Relaxed crystal structures

RbRhP (P4/nmm), relaxed in optB86b-vdW:
{"group": "P4/nmm", "origin": 2, "cell": {"a": 3.937, "c": 10.874}, "sites": [["Rb", "2c", 0.25, 0.25, 0.2979], ["Rh", "2a", 0.75, 0.25, 0], ["P", "2c", 0.25, 0.25, 0.8822]]}

TaRhP (Pnma), relaxed in optB86b-vdW:
{"group": "Pnma", "cell": {"a": 6.279, "b": 3.762, "c": 7.176}, "sites": [["Ta", "4c", 0.0303, 0.25, 0.6677], ["Rh", "4c", 0.1491, 0.25, 0.0635], ["P", "4c", 0.7628, 0.25, 0.1259]]}

BaSnP (P4/nmm), relaxed in optB86b-vdW:
{"group": "P4/nmm", "origin": 2, "cell": {"a": 4.579, "c": 9.133}, "sites": [["Ba", "2c", 0.25, 0.25, 0.6749], ["Sn", "2c", 0.25, 0.25, 0.0561], ["P", "2c", 0.25, 0.25, 0.3263]]}

SrSnP (P4/nmm), relaxed in optB86b-vdW:
{"group": "P4/nmm", "origin": 2, "cell": {"a": 4.351, "c": 8.949}, "sites": [["Sr", "2c", 0.25, 0.25, 0.6676], ["Sn", "2c", 0.25, 0.25, 0.0515], ["P", "2c", 0.25, 0.25, 0.3283]]}

BaPtP (P-6m2), relaxed in optB86b-vdW:
{"group": "P-6m2", "cell": {"a": 4.165, "c": 4.785}, "sites": [["Ba", "1a", 0, 0, 0], ["Pt", "1d", "1/3", "2/3", 0.5], ["P", "1f", "2/3", "1/3", 0.5]]}

BaPdP (P-6m2), relaxed in optB86b-vdW:
{"group": "P-6m2", "cell": {"a": 4.204, "c": 4.712}, "sites": [["Ba", "1a", 0, 0, 0], ["Pd", "1d", "1/3", "2/3", 0.5], ["P", "1f", "2/3", "1/3", 0.5]]}

TlSiP (P-3m1), relaxed in optB86b-vdW:
{"group": "P-3m1", "cell": {"a": 3.515, "c": 12.636}, "sites": [["Si", "2c", 0, 0, 0.093], ["P", "2d", "1/3", "2/3", 0.1761], ["Tl", "2d", "1/3", "2/3", 0.612]]}

PbSiP (P-3m1), relaxed in optB86b-vdW:
{"group": "P-3m1", "cell": {"a": 3.526, "c": 13.332}, "sites": [["Si", "2c", 0, 0, 0.0878], ["P", "2d", "1/3", "2/3", 0.1645], ["Pb", "2d", "1/3", "2/3", 0.6008]]}

PbSiP (P-3m1), relaxed in optB86b-vdW:
{"group": "P-3m1", "cell": {"a": 3.511, "c": 27.066}, "sites": [["P", "2d", "1/3", "2/3", 0.0592], ["Si", "2d", "2/3", "1/3", 0.097], ["Si", "2d", "2/3", "1/3", 0.1843], ["P", "2d", "1/3", "2/3", 0.2224], ["Pb", "2c", 0, 0, 0.3417], ["Pb", "2d", "1/3", "2/3", 0.4453]]}

TlSiP (P-3m1), relaxed in optB86b-vdW:
{"group": "P-3m1", "cell": {"a": 3.504, "c": 26.418}, "sites": [["P", "2d", "1/3", "2/3", 0.0602], ["Si", "2d", "2/3", "1/3", 0.0991], ["Si", "2d", "2/3", "1/3", 0.1885], ["P", "2d", "1/3", "2/3", 0.228], ["Tl", "2c", 0, 0, 0.3389], ["Tl", "2d", "1/3", "2/3", 0.4471]]}

SnSiP (P-3m1), relaxed in optB86b-vdW:
{"group": "P-3m1", "cell": {"a": 3.505, "c": 25.4}, "sites": [["P", "2d", "1/3", "2/3", 0.0625], ["Si", "2d", "2/3", "1/3", 0.1029], ["Si", "2d", "2/3", "1/3", 0.196], ["P", "2d", "1/3", "2/3", 0.237], ["Sn", "2c", 0, 0, 0.3492], ["Sn", "2d", "1/3", "2/3", 0.4487]]}

SrPtP (P-6m2), relaxed in optB86b-vdW:
{"group": "P-6m2", "cell": {"a": 4.11, "c": 4.479}, "sites": [["Sr", "1a", 0, 0, 0], ["Pt", "1d", "1/3", "2/3", 0.5], ["P", "1f", "2/3", "1/3", 0.5]]}

SnSiP (P-3m1), relaxed in vdW-DF-cx:
{"group": "P-3m1", "cell": {"a": 3.491, "c": 24.965}, "sites": [["P", "2d", "1/3", "2/3", 0.0595], ["Si", "2c", 0, 0, 0.1008], ["Si", "2c", 0, 0, 0.1954], ["P", "2d", "1/3", "2/3", 0.2374], ["Sn", "2d", "2/3", "1/3", 0.3481], ["Sn", "2d", "1/3", "2/3", 0.4472]]}

SnSiP (P-3m1), relaxed in optB86b-vdW:
{"group": "P-3m1", "cell": {"a": 3.5, "c": 13.028}, "sites": [["Si", "2c", 0, 0, 0.09], ["P", "2d", "1/3", "2/3", 0.169], ["Sn", "2d", "1/3", "2/3", 0.5954]]}
